Relaxed structures from a DFT study of As on P's site at the antiphase boundary on (110) in GaP (F-43m); after sliding sideways from the ideal structure

They can include metastable forms, forms that only their symmetry keeps from distorting, and reference structures, such as a clean host or a free molecule. Many lattices were held, and may come from another functional. Learned potentials proposed many of the starting structures, and made any amorphous part.

A periodic cell with the fault and a point defect at one site (1 As, 108 Ga and 107 P atoms), relaxed in r2SCAN:
216
Lattice="0 10.9329 0 -11.5961 0 0 0 0 34.8195" pbc="T T T"
P -7.732 4.306 0.941
P -3.866 4.305 0.941
P -0.001 4.306 0.941
P -7.732 9.772 0.941
P -3.866 9.772 0.941
P -0.001 9.772 0.941
Ga -9.664 2.94 0.957
Ga -5.799 2.94 0.958
Ga -1.934 2.94 0.958
Ga -9.664 8.407 0.958
Ga -5.799 8.407 0.958
Ga -1.934 8.407 0.958
Ga -7.731 0.208 2.862
Ga -3.866 0.208 2.862
Ga -0.001 0.208 2.862
P -9.664 1.574 2.901
P -5.799 1.574 2.902
P -1.933 1.574 2.902
Ga -7.731 5.675 2.862
Ga -3.866 5.674 2.862
Ga -0.001 5.675 2.862
P -9.664 7.04 2.902
P -5.798 7.04 2.902
P -1.933 7.04 2.902
Ga -9.663 2.959 4.835
Ga -5.798 2.958 4.838
Ga -1.932 2.958 4.837
P -7.731 4.318 4.784
P -3.865 4.317 4.784
P 0 4.318 4.784
Ga -9.663 8.425 4.837
Ga -5.798 8.425 4.837
Ga -1.933 8.425 4.837
P -7.731 9.784 4.783
P -3.865 9.784 4.784
P 0 9.784 4.783
Ga -7.73 0.088 6.794
Ga -3.865 0.089 6.795
Ga 0.001 0.088 6.794
P -9.663 1.506 6.751
P -5.798 1.506 6.756
P -1.932 1.506 6.756
Ga -7.73 5.556 6.795
Ga -3.865 5.556 6.795
Ga 0 5.557 6.795
P -9.663 6.974 6.756
P -5.797 6.974 6.755
P -1.933 6.974 6.755
Ga -7.73 4.012 8.64
Ga -3.865 4.01 8.639
Ga 0.001 4.012 8.639
Ga -7.73 9.477 8.64
Ga -3.865 9.478 8.641
Ga 0.001 9.477 8.64
P -9.663 2.594 8.673
P -5.798 2.594 8.679
P -1.931 2.594 8.679
P -9.663 8.06 8.681
P -5.797 8.059 8.68
P -1.932 8.06 8.68
Ga -9.662 1.143 10.587
Ga -5.799 1.144 10.598
Ga -1.93 1.144 10.598
Ga -9.662 6.607 10.599
Ga -5.795 6.606 10.596
Ga -1.934 6.606 10.596
P -3.864 10.721 10.65
P -7.729 5.248 10.652
P -3.864 5.245 10.651
P 0.001 5.248 10.652
P -7.73 10.716 10.651
P 0.001 10.716 10.651
P -9.663 2.526 12.52
P -5.797 2.526 12.536
P -1.932 2.526 12.536
P -9.663 7.991 12.534
P -5.79 7.994 12.528
P -1.939 7.994 12.528
Ga -7.728 3.892 12.576
Ga -3.865 3.894 12.578
Ga 0 3.893 12.576
Ga -7.725 9.351 12.569
Ga -3.865 9.367 12.571
Ga -0.004 9.351 12.569
Ga -9.663 1.125 14.433
Ga -5.798 1.161 14.481
Ga -1.931 1.161 14.481
P -7.721 5.274 14.491
P -3.865 5.263 14.5
P -0.008 5.274 14.491
Ga -9.663 6.629 14.483
Ga -5.791 6.636 14.476
Ga -1.938 6.636 14.476
P -7.722 10.714 14.491
P -3.865 10.729 14.499
P -0.007 10.714 14.491
As -9.662 2.524 16.427
P -5.788 2.525 16.426
P -1.942 2.525 16.426
Ga -7.685 3.929 16.426
Ga -3.865 3.894 16.426
Ga -0.045 3.929 16.426
P -9.663 7.992 16.426
P -5.795 7.993 16.426
P -1.934 7.994 16.426
Ga -7.73 9.358 16.425
Ga -3.865 9.364 16.427
Ga 0.001 9.358 16.425
Ga -9.663 1.123 18.42
Ga -5.798 1.16 18.371
Ga -1.932 1.16 18.371
P -7.722 5.272 18.361
P -3.865 5.261 18.353
P -0.007 5.272 18.361
Ga -9.663 6.627 18.37
Ga -5.792 6.634 18.376
Ga -1.938 6.634 18.376
P -7.722 10.713 18.361
P -3.865 10.728 18.354
P -0.008 10.713 18.361
P -9.663 2.524 20.333
P -5.797 2.524 20.317
P -1.933 2.524 20.317
Ga -7.729 3.89 20.276
Ga -3.865 3.891 20.275
Ga -0.001 3.89 20.276
P -9.663 7.989 20.318
P -5.791 7.991 20.325
P -1.939 7.991 20.325
Ga -7.725 9.349 20.283
Ga -0.005 9.349 20.283
Ga -3.865 9.364 20.28
P -7.73 5.245 22.201
P -3.865 5.242 22.202
P 0 5.245 22.2
P -7.731 10.712 22.202
P -3.865 10.717 22.203
P 0 10.712 22.202
Ga -9.664 1.139 22.265
Ga -5.799 1.14 22.254
Ga -1.932 1.14 22.254
Ga -9.663 6.604 22.252
Ga -5.796 6.602 22.256
Ga -1.935 6.603 22.256
P -9.664 2.59 24.18
P -5.799 2.59 24.174
P -1.932 2.59 24.173
Ga -7.731 4.009 24.213
Ga -3.866 4.006 24.213
Ga 0 4.009 24.212
P -9.664 8.056 24.171
P -5.798 8.056 24.173
P -1.934 8.056 24.173
Ga -7.731 9.474 24.212
Ga -3.866 9.475 24.212
Ga -0.001 9.474 24.212
Ga -7.732 0.085 26.059
Ga -3.866 0.086 26.057
Ga -0.001 0.085 26.059
P -9.664 1.503 26.102
P -5.799 1.503 26.097
P -1.933 1.503 26.097
Ga -7.732 5.553 26.058
Ga -3.866 5.552 26.058
Ga -0.001 5.553 26.058
P -9.664 6.971 26.096
P -5.799 6.97 26.097
P -1.934 6.97 26.097
Ga -9.665 2.956 28.018
Ga -5.799 2.956 28.015
Ga -1.934 2.956 28.015
Ga -9.665 8.422 28.015
Ga -5.799 8.422 28.016
Ga -1.934 8.422 28.016
P -7.732 4.315 28.069
P -3.867 4.315 28.069
P -0.001 4.315 28.069
P -7.732 9.781 28.07
P -3.867 9.782 28.069
P -0.001 9.781 28.07
Ga -7.732 0.206 29.991
Ga -3.867 0.207 29.991
Ga -0.001 0.206 29.991
P -9.665 1.572 29.952
P -5.8 1.573 29.951
P -1.934 1.573 29.951
Ga -7.732 5.673 29.991
Ga -3.867 5.673 29.991
Ga -0.002 5.673 29.991
P -9.665 7.039 29.951
P -5.799 7.039 29.951
P -1.934 7.039 29.951
Ga -9.665 2.94 31.896
Ga -5.8 2.94 31.895
Ga -1.934 2.94 31.895
P -7.732 4.305 31.913
P -3.867 4.305 31.913
P -0.002 4.305 31.913
Ga -9.665 8.406 31.895
Ga -5.799 8.406 31.895
Ga -1.934 8.406 31.895
P -7.732 9.771 31.913
P -3.867 9.771 31.912
P -0.002 9.771 31.913
Ga -7.732 0.206 33.836
Ga -3.867 0.207 33.836
Ga -0.002 0.207 33.836
P -9.665 1.574 33.837
P -5.8 1.574 33.837
P -1.934 1.574 33.836
Ga -7.732 5.673 33.836
Ga -3.867 5.673 33.836
Ga -0.002 5.673 33.836
P -9.665 7.04 33.837
P -5.799 7.04 33.837
P -1.934 7.04 33.836
